Relaxed structures from a DFT study of these cases:
- a 2-atom Ti cluster on bare tetragonal W2N(001), of the β-Mo2N type
- a single Ti adatom on bare tetragonal W2N(001), of the β-Mo2N type
- a 3-atom Ti cluster on bare tetragonal W2N(001), of the β-Mo2N type
- a 4-atom Ti cluster on bare tetragonal W2N(001), of the β-Mo2N type
- a 5-atom Ti cluster on bare tetragonal W2N(001), of the β-Mo2N type
- a 6-atom Ti cluster on bare tetragonal W2N(001), of the β-Mo2N type

They can include metastable forms and reference structures, such as a clean host or a free molecule. Learned potentials proposed many of the starting structures, and made any amorphous part.

A slab (N32Ti5W64), relaxed in PBEsol with the first 48 atoms held:
101
Lattice="12.1025 0 0 0 12.1025 0 0 0 24.8" pbc="T T F"
W 3.026 0 2
W 9.077 0 2
W 0 3.026 2
W 6.051 3.026 2
W 3.026 6.051 2
W 9.077 6.051 2
W 0 9.077 2
W 6.051 9.077 2
N 4.538 1.513 2.143
N 10.59 1.513 2.143
N 1.513 4.538 2.143
N 7.564 4.538 2.143
N 4.538 7.564 2.143
N 10.59 7.564 2.143
N 1.513 10.59 2.143
N 7.564 10.59 2.143
W 0 0 2.286
W 6.051 0 2.286
W 3.026 3.026 2.286
W 9.077 3.026 2.286
W 0 6.051 2.286
W 6.051 6.051 2.286
W 3.026 9.077 2.286
W 9.077 9.077 2.286
W 1.513 1.513 3.96
W 7.564 1.513 3.96
W 4.538 4.538 3.96
W 10.59 4.538 3.96
W 1.513 7.564 3.96
W 7.564 7.564 3.96
W 4.538 10.59 3.96
W 10.59 10.59 3.96
N 3.026 0 4.103
N 9.077 0 4.103
N 0 3.026 4.103
N 6.051 3.026 4.103
N 3.026 6.051 4.103
N 9.077 6.051 4.103
N 0 9.077 4.103
N 6.051 9.077 4.103
W 4.538 1.513 4.246
W 10.59 1.513 4.246
W 1.513 4.538 4.246
W 7.564 4.538 4.246
W 4.538 7.564 4.246
W 10.59 7.564 4.246
W 1.513 10.59 4.246
W 7.564 10.59 4.246
W 9.085 9.086 5.964
W 12.095 12.094 5.964
W 6.041 0.038 6.103
N 1.5 1.5 6.077
N 7.554 1.522 6.055
W 3.018 3.018 6.134
W 9.04 3.035 6.104
N 4.538 4.538 6.065
N 10.59 4.538 6.053
W 0.038 6.042 6.104
W 6.059 6.059 6.134
N 1.523 7.554 6.055
N 7.577 7.577 6.076
W 3.036 9.039 6.103
N 4.538 10.59 6.053
N 10.59 10.59 6.073
W 9.077 0.003 6.323
W 3.081 0.061 6.308
W 6.044 3.033 6.328
W 0.06 3.08 6.309
W 3.033 6.044 6.328
W 9.017 5.997 6.308
W 5.996 9.016 6.308
W 0 9.074 6.323
N 0.034 0.039 7.987
W 4.538 1.508 7.995
W 10.599 1.519 8.041
W 1.51 4.536 7.994
W 7.567 4.54 7.994
W 10.589 4.539 8.043
W 4.539 7.569 7.995
W 10.58 7.558 8.041
N 9.042 9.038 7.987
W 1.521 10.599 8.046
W 4.539 10.59 8.043
W 7.556 10.58 8.045
W 7.62 1.459 8.092
W 1.62 1.615 8.109
W 4.538 4.538 8.059
W 7.457 7.462 8.109
W 1.457 7.618 8.091
W 10.59 10.59 8.198
N 5.997 0.032 8.28
N 9.044 3.083 8.28
N 0.033 5.994 8.281
N 3.08 9.045 8.28
N 3.075 3.074 8.399
N 6.002 6.003 8.399
Ti 12.081 9.088 9.81
Ti 9.098 12.091 9.81
Ti 0.118 0.085 9.962
Ti 8.96 8.99 9.962
Ti 10.59 10.589 10.987

A slab (N32Ti5W64), relaxed in PBEsol with the first 48 atoms held:
101
Lattice="12.1025 0 0 0 12.1025 0 0 0 24.8" pbc="T T F"
W 3.026 0 2
W 9.077 0 2
W 0 3.026 2
W 6.051 3.026 2
W 3.026 6.051 2
W 9.077 6.051 2
W 0 9.077 2
W 6.051 9.077 2
N 4.538 1.513 2.143
N 10.59 1.513 2.143
N 1.513 4.538 2.143
N 7.564 4.538 2.143
N 4.538 7.564 2.143
N 10.59 7.564 2.143
N 1.513 10.59 2.143
N 7.564 10.59 2.143
W 0 0 2.286
W 6.051 0 2.286
W 3.026 3.026 2.286
W 9.077 3.026 2.286
W 0 6.051 2.286
W 6.051 6.051 2.286
W 3.026 9.077 2.286
W 9.077 9.077 2.286
W 1.513 1.513 3.96
W 7.564 1.513 3.96
W 4.538 4.538 3.96
W 10.59 4.538 3.96
W 1.513 7.564 3.96
W 7.564 7.564 3.96
W 4.538 10.59 3.96
W 10.59 10.59 3.96
N 3.026 0 4.103
N 9.077 0 4.103
N 0 3.026 4.103
N 6.051 3.026 4.103
N 3.026 6.051 4.103
N 9.077 6.051 4.103
N 0 9.077 4.103
N 6.051 9.077 4.103
W 4.538 1.513 4.246
W 10.59 1.513 4.246
W 1.513 4.538 4.246
W 7.564 4.538 4.246
W 4.538 7.564 4.246
W 10.59 7.564 4.246
W 1.513 10.59 4.246
W 7.564 10.59 4.246
W 0.051 12.052 5.928
N 7.561 1.527 6.034
N 10.576 4.542 6.034
W 6.039 0.005 6.101
N 1.498 1.513 6.087
N 4.533 4.55 6.072
W 5.997 6.105 6.072
W 12.098 6.063 6.101
N 1.507 7.574 6.055
N 7.553 7.569 6.072
W 3.032 9.07 6.102
N 4.529 10.596 6.055
N 10.59 10.605 6.087
W 3.022 3.035 6.153
W 9.037 3.065 6.156
W 9.068 9.081 6.153
W 3.024 0.039 6.326
W 6.01 2.977 6.31
W 0.078 3.119 6.302
W 3.036 6.08 6.33
W 9.126 6.093 6.309
W 6.022 9.066 6.33
W 12.063 9.078 6.326
W 8.984 12.025 6.301
N 12.08 0.022 7.945
W 10.581 1.522 7.866
W 4.54 1.527 8.022
W 1.504 4.541 8.033
W 7.584 4.519 8.029
W 1.532 7.642 8.049
W 4.54 7.563 7.98
W 10.576 7.563 8.022
W 1.498 10.605 8.008
W 4.46 10.57 8.049
W 7.561 10.599 8.033
W 7.454 1.405 8.121
W 1.547 1.64 8.146
W 4.573 4.51 8.078
W 10.697 4.649 8.121
W 7.592 7.53 8.078
W 10.462 10.555 8.145
N 6.017 6.085 8.243
N 0.077 6.149 8.27
N 3.024 9.079 8.34
N 5.954 12.025 8.27
N 3.063 3.072 8.372
N 9.031 9.04 8.372
Ti 12.079 0.023 9.869
Ti 9.26 0.946 9.946
Ti 11.156 2.842 9.946
Ti 7.295 2.975 10.109
Ti 9.128 4.807 10.109
N 9.228 2.874 10.609

A slab (N32Ti5W64, net moment 0.5 μB), relaxed in r2SCAN+rVV10 with the first 48 atoms held:
101
Lattice="12.1025 0 0 0 12.1025 0 0 0 24.8" pbc="T T F"
W 3.026 0 2
W 9.077 0 2
W 0 3.026 2
W 6.051 3.026 2
W 3.026 6.051 2
W 9.077 6.051 2
W 0 9.077 2
W 6.051 9.077 2
N 4.538 1.513 2.143
N 10.59 1.513 2.143
N 1.513 4.538 2.143
N 7.564 4.538 2.143
N 4.538 7.564 2.143
N 10.59 7.564 2.143
N 1.513 10.59 2.143
N 7.564 10.59 2.143
W 0 0 2.286
W 6.051 0 2.286
W 3.026 3.026 2.286
W 9.077 3.026 2.286
W 0 6.051 2.286
W 6.051 6.051 2.286
W 3.026 9.077 2.286
W 9.077 9.077 2.286
W 1.513 1.513 3.96
W 7.564 1.513 3.96
W 4.538 4.538 3.96
W 10.59 4.538 3.96
W 1.513 7.564 3.96
W 7.564 7.564 3.96
W 4.538 10.59 3.96
W 10.59 10.59 3.96
N 3.026 0 4.103
N 9.077 0 4.103
N 0 3.026 4.103
N 6.051 3.026 4.103
N 3.026 6.051 4.103
N 9.077 6.051 4.103
N 0 9.077 4.103
N 6.051 9.077 4.103
W 4.538 1.513 4.246
W 10.59 1.513 4.246
W 1.513 4.538 4.246
W 7.564 4.538 4.246
W 4.538 7.564 4.246
W 10.59 7.564 4.246
W 1.513 10.59 4.246
W 7.564 10.59 4.246
W 12.068 0.028 5.896
W 3.054 9.043 5.919
W 9.086 9.083 5.972
W 6.043 0.001 6.119
N 1.504 1.495 6.089
N 7.549 1.52 6.06
W 3.013 3.017 6.134
W 9.042 3.05 6.09
N 4.542 4.539 6.063
N 10.588 4.545 6.057
W 6.085 6.045 6.114
W 0.024 6.051 6.113
N 1.526 7.572 6.086
N 7.587 7.576 6.085
N 4.524 10.582 6.09
N 10.596 10.59 6.09
W 3.141 0.104 6.346
W 6.074 3.05 6.347
W 0.061 3.073 6.334
W 2.974 6.005 6.34
W 9.005 5.99 6.345
W 12.025 9.002 6.35
W 6.044 9.064 6.336
W 9.077 12.085 6.326
N -0.001 0.063 7.927
N 3.047 9.041 7.945
W 10.575 1.561 7.994
W 1.517 4.524 8.015
W 7.567 4.523 8.008
W 4.537 7.543 8.017
N 9.04 9.035 7.988
W 1.527 10.587 7.994
W 7.557 10.563 8.038
W 4.516 1.484 8.08
W 7.627 1.475 8.056
W 10.59 4.507 8.053
W 4.53 4.565 8.061
W 7.423 7.485 8.129
W 10.583 7.573 8.084
W 1.634 1.554 8.174
W 1.364 7.486 8.156
W 10.593 10.617 8.226
W 4.634 10.692 8.16
N 9.049 3.05 8.342
N 6.128 0.055 8.371
N 3.065 3.097 8.387
N 12.069 5.947 8.372
N 6.028 5.979 8.42
Ti 11.991 0.077 9.903
Ti 3.035 9.013 9.885
Ti 9.165 9.112 9.923
Ti 0.162 9.401 9.891
Ti 2.697 11.779 9.953

A slab (N32Ti5W64, net moment 0.5 μB), relaxed in RPBE with the first 48 atoms held:
101
Lattice="12.1025 0 0 0 12.1025 0 0 0 24.8" pbc="T T F"
W 3.026 0 2
W 9.077 0 2
W 0 3.026 2
W 6.051 3.026 2
W 3.026 6.051 2
W 9.077 6.051 2
W 0 9.077 2
W 6.051 9.077 2
N 4.538 1.513 2.143
N 10.59 1.513 2.143
N 1.513 4.538 2.143
N 7.564 4.538 2.143
N 4.538 7.564 2.143
N 10.59 7.564 2.143
N 1.513 10.59 2.143
N 7.564 10.59 2.143
W 0 0 2.286
W 6.051 0 2.286
W 3.026 3.026 2.286
W 9.077 3.026 2.286
W 0 6.051 2.286
W 6.051 6.051 2.286
W 3.026 9.077 2.286
W 9.077 9.077 2.286
W 1.513 1.513 3.96
W 7.564 1.513 3.96
W 4.538 4.538 3.96
W 10.59 4.538 3.96
W 1.513 7.564 3.96
W 7.564 7.564 3.96
W 4.538 10.59 3.96
W 10.59 10.59 3.96
N 3.026 0 4.103
N 9.077 0 4.103
N 0 3.026 4.103
N 6.051 3.026 4.103
N 3.026 6.051 4.103
N 9.077 6.051 4.103
N 0 9.077 4.103
N 6.051 9.077 4.103
W 4.538 1.513 4.246
W 10.59 1.513 4.246
W 1.513 4.538 4.246
W 7.564 4.538 4.246
W 4.538 7.564 4.246
W 10.59 7.564 4.246
W 1.513 10.59 4.246
W 7.564 10.59 4.246
W 12.071 0.03 5.973
W 3.053 9.04 6.004
N 1.507 1.5 6.147
N 7.554 1.515 6.116
N 4.539 4.538 6.122
N 10.593 4.542 6.115
N 1.52 7.568 6.14
N 7.579 7.573 6.14
W 9.081 9.082 6.056
N 4.53 10.582 6.146
W 6.038 0.003 6.198
W 3.019 3.013 6.223
W 9.057 3.038 6.166
W 0.018 6.053 6.191
W 6.068 6.054 6.18
N 10.594 10.593 6.153
W 3.128 0.092 6.392
W 6.066 3.04 6.412
W 0.053 3.061 6.406
W 2.983 6.011 6.41
W 9.018 5.998 6.405
W 12.034 9.016 6.399
W 6.044 9.069 6.407
W 9.078 12.088 6.397
N 12.096 0.061 8.032
W 7.61 1.494 8.147
W 10.565 1.563 8.093
W 1.518 4.524 8.116
W 7.564 4.527 8.104
W 10.583 4.517 8.144
W 4.552 7.528 8.12
N 3.053 9.04 8.059
N 9.051 9.044 8.091
W 1.525 10.589 8.119
W 4.514 1.485 8.162
W 4.544 4.561 8.155
W 7.449 7.484 8.22
W 10.596 7.582 8.198
W 7.555 10.563 8.15
W 1.638 1.526 8.28
W 1.373 7.519 8.252
W 10.611 10.602 8.335
W 4.596 10.701 8.26
N 6.115 0.057 8.508
N 3.072 3.089 8.529
N 9.047 3.054 8.495
N 12.08 5.953 8.502
N 6.043 5.982 8.575
Ti 11.996 0.117 10.042
Ti 3.1 8.999 10.028
Ti 9.094 9.091 10.054
Ti 0.227 9.424 10.056
Ti 2.551 11.657 10.198

A slab (N32Ti5W64, net moment 1.1 μB), relaxed in r2SCAN+rVV10 with the first 48 atoms held:
101
Lattice="12.1025 0 0 0 12.1025 0 0 0 24.8" pbc="T T F"
W 3.026 0 2
W 9.077 0 2
W 0 3.026 2
W 6.051 3.026 2
W 3.026 6.051 2
W 9.077 6.051 2
W 0 9.077 2
W 6.051 9.077 2
N 4.538 1.513 2.143
N 10.59 1.513 2.143
N 1.513 4.538 2.143
N 7.564 4.538 2.143
N 4.538 7.564 2.143
N 10.59 7.564 2.143
N 1.513 10.59 2.143
N 7.564 10.59 2.143
W 0 0 2.286
W 6.051 0 2.286
W 3.026 3.026 2.286
W 9.077 3.026 2.286
W 0 6.051 2.286
W 6.051 6.051 2.286
W 3.026 9.077 2.286
W 9.077 9.077 2.286
W 1.513 1.513 3.96
W 7.564 1.513 3.96
W 4.538 4.538 3.96
W 10.59 4.538 3.96
W 1.513 7.564 3.96
W 7.564 7.564 3.96
W 4.538 10.59 3.96
W 10.59 10.59 3.96
N 3.026 0 4.103
N 9.077 0 4.103
N 0 3.026 4.103
N 6.051 3.026 4.103
N 3.026 6.051 4.103
N 9.077 6.051 4.103
N 0 9.077 4.103
N 6.051 9.077 4.103
W 4.538 1.513 4.246
W 10.59 1.513 4.246
W 1.513 4.538 4.246
W 7.564 4.538 4.246
W 4.538 7.564 4.246
W 10.59 7.564 4.246
W 1.513 10.59 4.246
W 7.564 10.59 4.246
W 2.997 3.054 5.944
W 6.082 12.072 5.945
W 0.006 0.018 6.137
N 1.533 1.515 6.08
N 7.543 1.511 6.08
W 9.072 3.006 6.136
N 4.536 4.518 6.081
N 10.579 4.537 6.058
W 6.033 6.046 6.137
W 12.082 6.073 6.084
N 1.514 7.574 6.058
N 7.563 7.554 6.058
W 3.045 9.083 6.137
W 9.098 9.056 6.08
N 4.54 10.61 6.079
N 10.599 10.591 6.058
W 9.106 0.032 6.323
W 12.07 2.992 6.322
W 3.059 6.083 6.322
W 9.124 6.099 6.339
W 6.019 9.047 6.322
W 12.055 9.03 6.339
W 6.148 3.124 6.374
W 2.928 12.006 6.373
W 10.591 1.514 7.997
N 3.006 3.045 7.967
W 1.495 4.557 8.007
W 4.538 7.564 7.997
W 10.589 7.565 7.992
W 7.58 10.575 8.013
N 6.069 12.085 7.968
W 4.539 1.512 8.133
W 7.575 4.549 8.06
W 10.652 4.528 8.055
W 1.525 7.502 8.055
W 7.551 7.629 8.055
W 1.503 10.579 8.06
W 10.526 10.604 8.055
W 1.414 1.426 8.155
W 7.664 1.6 8.154
W 4.626 4.638 8.155
W 4.452 10.491 8.153
N 12.078 6.076 8.34
N 9.1 9.055 8.338
N 9.177 3.073 8.372
N 6.1 6.152 8.372
N 2.979 8.977 8.372
N 12.003 12.055 8.372
Ti 3.046 0.015 9.809
Ti 6.036 3.006 9.809
Ti 2.929 3.123 9.923
Ti 6.149 12.007 9.923
Ti 4.526 1.527 11.134

A slab (N32Ti5W64, net moment 0.3 μB), relaxed in RPBE with the first 48 atoms held:
101
Lattice="12.1025 0 0 0 12.1025 0 0 0 24.8" pbc="T T F"
W 3.026 0 2
W 9.077 0 2
W 0 3.026 2
W 6.051 3.026 2
W 3.026 6.051 2
W 9.077 6.051 2
W 0 9.077 2
W 6.051 9.077 2
N 4.538 1.513 2.143
N 10.59 1.513 2.143
N 1.513 4.538 2.143
N 7.564 4.538 2.143
N 4.538 7.564 2.143
N 10.59 7.564 2.143
N 1.513 10.59 2.143
N 7.564 10.59 2.143
W 0 0 2.286
W 6.051 0 2.286
W 3.026 3.026 2.286
W 9.077 3.026 2.286
W 0 6.051 2.286
W 6.051 6.051 2.286
W 3.026 9.077 2.286
W 9.077 9.077 2.286
W 1.513 1.513 3.96
W 7.564 1.513 3.96
W 4.538 4.538 3.96
W 10.59 4.538 3.96
W 1.513 7.564 3.96
W 7.564 7.564 3.96
W 4.538 10.59 3.96
W 10.59 10.59 3.96
N 3.026 0 4.103
N 9.077 0 4.103
N 0 3.026 4.103
N 6.051 3.026 4.103
N 3.026 6.051 4.103
N 9.077 6.051 4.103
N 0 9.077 4.103
N 6.051 9.077 4.103
W 4.538 1.513 4.246
W 10.59 1.513 4.246
W 1.513 4.538 4.246
W 7.564 4.538 4.246
W 4.538 7.564 4.246
W 10.59 7.564 4.246
W 1.513 10.59 4.246
W 7.564 10.59 4.246
N 1.527 1.511 6.13
N 7.55 1.514 6.13
W 3.003 3.048 6.051
N 4.54 4.525 6.13
N 10.585 4.535 6.114
N 1.517 7.569 6.114
N 7.56 7.56 6.114
N 4.537 10.604 6.13
N 10.594 10.594 6.114
W 6.074 12.08 6.051
W 0.006 0.014 6.21
W 9.071 3.012 6.21
W 6.038 6.046 6.21
W 12.094 6.06 6.153
W 3.039 9.083 6.21
W 9.086 9.068 6.153
W 9.097 0.026 6.394
W 12.083 3 6.394
W 6.127 3.101 6.433
W 3.051 6.071 6.394
W 9.106 6.08 6.398
W 12.074 9.048 6.398
W 6.026 9.057 6.394
W 2.95 12.027 6.434
W 10.589 1.513 8.099
N 3.006 3.045 8.108
W 10.633 4.54 8.146
W 1.491 4.56 8.12
W 1.513 7.52 8.146
W 4.538 7.564 8.098
W 7.565 7.607 8.146
W 10.59 7.564 8.087
W 7.586 10.568 8.12
W 10.546 10.589 8.146
N 6.071 12.083 8.108
W 1.436 1.429 8.248
W 7.64 1.597 8.248
W 7.562 4.536 8.162
W 4.622 4.614 8.248
W 4.455 10.513 8.248
W 1.514 10.591 8.162
W 4.538 1.513 8.279
N 9.166 3.067 8.493
N 6.093 6.141 8.493
N 12.077 6.077 8.486
N 2.984 8.988 8.493
N 9.103 9.051 8.486
N 12.013 12.061 8.493
Ti 6.062 3.035 10.022
Ti 3.014 12.091 10.021
Ti 2.91 3.141 10.09
Ti 6.168 11.987 10.09
Ti 4.538 1.512 11.22

A slab (N32Ti6W64, net moment 0.3 μB), relaxed in PBEsol with the first 48 atoms held:
102
Lattice="12.1025 0 0 0 12.1025 0 0 0 24.8" pbc="T T F"
W 3.026 0 2
W 9.077 0 2
W 0 3.026 2
W 6.051 3.026 2
W 3.026 6.051 2
W 9.077 6.051 2
W 0 9.077 2
W 6.051 9.077 2
N 4.538 1.513 2.143
N 10.59 1.513 2.143
N 1.513 4.538 2.143
N 7.564 4.538 2.143
N 4.538 7.564 2.143
N 10.59 7.564 2.143
N 1.513 10.59 2.143
N 7.564 10.59 2.143
W 0 0 2.286
W 6.051 0 2.286
W 3.026 3.026 2.286
W 9.077 3.026 2.286
W 0 6.051 2.286
W 6.051 6.051 2.286
W 3.026 9.077 2.286
W 9.077 9.077 2.286
W 1.513 1.513 3.96
W 7.564 1.513 3.96
W 4.538 4.538 3.96
W 10.59 4.538 3.96
W 1.513 7.564 3.96
W 7.564 7.564 3.96
W 4.538 10.59 3.96
W 10.59 10.59 3.96
N 3.026 0 4.103
N 9.077 0 4.103
N 0 3.026 4.103
N 6.051 3.026 4.103
N 3.026 6.051 4.103
N 9.077 6.051 4.103
N 0 9.077 4.103
N 6.051 9.077 4.103
W 4.538 1.513 4.246
W 10.59 1.513 4.246
W 1.513 4.538 4.246
W 7.564 4.538 4.246
W 4.538 7.564 4.246
W 10.59 7.564 4.246
W 1.513 10.59 4.246
W 7.564 10.59 4.246
W 0.041 12.064 5.901
W 3.016 3.014 5.982
W 9.039 3.068 5.95
N 1.51 1.506 6.051
N 7.566 1.516 6.076
N 4.52 4.528 6.079
N 10.579 4.543 6.077
W 6.029 6.055 6.124
W 12.077 6.065 6.12
N 1.518 7.563 6.052
N 7.567 7.56 6.059
W 3.093 9.049 6.087
W 9.095 9.084 6.137
N 4.546 10.586 6.058
N 10.603 10.601 6.079
W 6.069 12.058 6.107
W 3.039 0.01 6.334
W 0.052 3.099 6.3
W 6.085 3.054 6.307
W 3.09 6.106 6.311
W 9.128 6.091 6.326
W 12.039 9.024 6.314
W 6.051 9.055 6.329
W 8.975 12.021 6.297
N 12.083 12.043 7.925
W 10.572 1.513 7.99
N 3.066 3.093 7.989
N 9.064 3.082 7.969
W 7.567 4.562 8.005
W 1.508 7.566 8.042
W 4.537 7.564 8.002
W 10.59 7.582 8.012
W 1.543 10.56 8.049
W 7.531 1.415 8.147
W 4.534 1.533 8.07
W 1.514 4.528 8.093
W 4.671 4.635 8.111
W 10.742 4.585 8.143
W 7.558 7.55 8.051
W 4.485 10.631 8.101
W 7.591 10.614 8.052
W 1.459 1.522 8.152
W 10.441 10.57 8.16
N 3.067 9.013 8.271
N 6.051 12.051 8.295
N 0.017 6.142 8.356
N 6.09 6.115 8.405
N 9.036 9.009 8.364
Ti 2.935 0.123 9.698
Ti 11.972 2.671 9.837
Ti 3.034 3.066 9.917
Ti 9.067 3.083 9.896
Ti 0.036 11.904 9.891
Ti 9.476 0.433 9.964

A slab (N32Ti6W64, net moment 0.6 μB), relaxed in PBEsol with the first 48 atoms held:
102
Lattice="12.1025 0 0 0 12.1025 0 0 0 24.8" pbc="T T F"
W 3.026 0 2
W 9.077 0 2
W 0 3.026 2
W 6.051 3.026 2
W 3.026 6.051 2
W 9.077 6.051 2
W 0 9.077 2
W 6.051 9.077 2
N 4.538 1.513 2.143
N 10.59 1.513 2.143
N 1.513 4.538 2.143
N 7.564 4.538 2.143
N 4.538 7.564 2.143
N 10.59 7.564 2.143
N 1.513 10.59 2.143
N 7.564 10.59 2.143
W 0 0 2.286
W 6.051 0 2.286
W 3.026 3.026 2.286
W 9.077 3.026 2.286
W 0 6.051 2.286
W 6.051 6.051 2.286
W 3.026 9.077 2.286
W 9.077 9.077 2.286
W 1.513 1.513 3.96
W 7.564 1.513 3.96
W 4.538 4.538 3.96
W 10.59 4.538 3.96
W 1.513 7.564 3.96
W 7.564 7.564 3.96
W 4.538 10.59 3.96
W 10.59 10.59 3.96
N 3.026 0 4.103
N 9.077 0 4.103
N 0 3.026 4.103
N 6.051 3.026 4.103
N 3.026 6.051 4.103
N 9.077 6.051 4.103
N 0 9.077 4.103
N 6.051 9.077 4.103
W 4.538 1.513 4.246
W 10.59 1.513 4.246
W 1.513 4.538 4.246
W 7.564 4.538 4.246
W 4.538 7.564 4.246
W 10.59 7.564 4.246
W 1.513 10.59 4.246
W 7.564 10.59 4.246
W 12.096 0.013 5.863
W 3.07 9.035 5.934
W 9.062 3.064 6.046
N 1.5 1.512 6.074
N 7.569 1.52 6.066
W 3.027 3.019 6.105
N 4.536 4.534 6.052
N 10.592 4.544 6.067
W 6.06 6.038 6.102
W 12.095 6.058 6.13
N 1.512 7.574 6.078
N 7.563 7.57 6.058
W 9.08 9.088 6.145
N 4.533 10.587 6.082
N 10.595 10.601 6.075
W 6.044 12.099 6.149
W 3.119 0.09 6.302
W 6.059 3.024 6.317
W 0.07 3.114 6.34
W 2.998 6.048 6.315
W 9.063 6.054 6.325
W 12.003 8.987 6.296
W 6.069 9.115 6.325
W 8.977 12.011 6.302
W 10.571 1.498 7.934
N 12.051 12.092 7.903
W 4.578 4.601 8.044
W 7.518 4.557 7.975
W 7.535 7.541 8.047
W 4.544 7.552 7.988
N 3.056 9.063 7.951
W 1.489 10.598 7.991
W 7.565 10.585 8.021
W 7.536 1.438 8.103
W 4.51 1.504 8.059
N 8.991 3.101 8.122
W 1.515 4.521 8.069
W 10.666 4.541 8.135
W 10.604 7.606 8.059
W 10.552 10.462 8.149
W 1.612 1.534 8.174
W 1.409 7.569 8.152
W 4.543 10.711 8.156
N 3.116 3.092 8.257
N 12.079 6.07 8.341
N 6.084 0.002 8.404
N 6.054 6.072 8.355
N 8.987 9.034 8.362
Ti 0.035 2.952 9.766
Ti 11.922 0.149 9.884
Ti 9.474 2.501 9.943
Ti 3.106 9.024 9.886
Ti 2.577 11.765 9.939
Ti 0.397 9.5 9.962

A slab (N32Ti6W64, net moment 0.7 μB), relaxed in PBEsol with the first 48 atoms held:
102
Lattice="12.1025 0 0 0 12.1025 0 0 0 24.8" pbc="T T F"
W 3.026 0 2
W 9.077 0 2
W 0 3.026 2
W 6.051 3.026 2
W 3.026 6.051 2
W 9.077 6.051 2
W 0 9.077 2
W 6.051 9.077 2
N 4.538 1.513 2.143
N 10.59 1.513 2.143
N 1.513 4.538 2.143
N 7.564 4.538 2.143
N 4.538 7.564 2.143
N 10.59 7.564 2.143
N 1.513 10.59 2.143
N 7.564 10.59 2.143
W 0 0 2.286
W 6.051 0 2.286
W 3.026 3.026 2.286
W 9.077 3.026 2.286
W 0 6.051 2.286
W 6.051 6.051 2.286
W 3.026 9.077 2.286
W 9.077 9.077 2.286
W 1.513 1.513 3.96
W 7.564 1.513 3.96
W 4.538 4.538 3.96
W 10.59 4.538 3.96
W 1.513 7.564 3.96
W 7.564 7.564 3.96
W 4.538 10.59 3.96
W 10.59 10.59 3.96
N 3.026 0 4.103
N 9.077 0 4.103
N 0 3.026 4.103
N 6.051 3.026 4.103
N 3.026 6.051 4.103
N 9.077 6.051 4.103
N 0 9.077 4.103
N 6.051 9.077 4.103
W 4.538 1.513 4.246
W 10.59 1.513 4.246
W 1.513 4.538 4.246
W 7.564 4.538 4.246
W 4.538 7.564 4.246
W 10.59 7.564 4.246
W 1.513 10.59 4.246
W 7.564 10.59 4.246
W 12.066 0.036 5.897
W 3.06 9.037 5.938
N 10.584 4.54 6.05
W 9.089 9.086 5.977
W 6.033 0.046 6.113
N 1.497 1.501 6.08
N 7.554 1.518 6.057
W 3.008 3.015 6.139
W 9.014 3.05 6.084
N 4.531 4.546 6.058
W 0.023 6.045 6.118
W 6.07 6.055 6.12
N 1.521 7.562 6.076
N 7.581 7.577 6.078
N 4.533 10.587 6.079
N 10.589 10.6 6.056
W 3.127 0.087 6.299
W 6.046 3.049 6.33
W 0.06 3.081 6.315
W 2.975 6.015 6.327
W 9.014 6 6.309
W 12.05 9.008 6.299
W 6.018 9.054 6.308
W 9.066 12.101 6.34
N 0.019 0.061 7.919
W 1.509 4.526 8.011
W 7.564 4.544 7.997
W 10.593 4.547 8.039
W 4.546 4.556 8.049
W 4.536 7.546 8.003
N 3.036 9.027 7.957
N 9.039 9.018 7.982
W 1.529 10.589 7.983
W 4.508 1.496 8.054
W 7.604 1.478 8.1
W 10.56 1.542 8.05
W 1.363 7.528 8.141
W 7.436 7.468 8.11
W 10.582 7.57 8.091
W 7.567 10.56 8.068
W 4.575 10.69 8.148
W 1.656 1.545 8.159
W 10.641 10.578 8.16
N 6.047 0.057 8.303
N 9.036 3.097 8.263
N 3.066 3.102 8.367
N 6.013 5.993 8.405
N 12.088 5.97 8.358
Ti 9.159 12.009 9.673
Ti 0.165 9.454 9.847
Ti 12.089 0.197 9.886
Ti 3.057 9.026 9.887
Ti 9.078 9.018 9.911
Ti 2.605 11.652 9.984
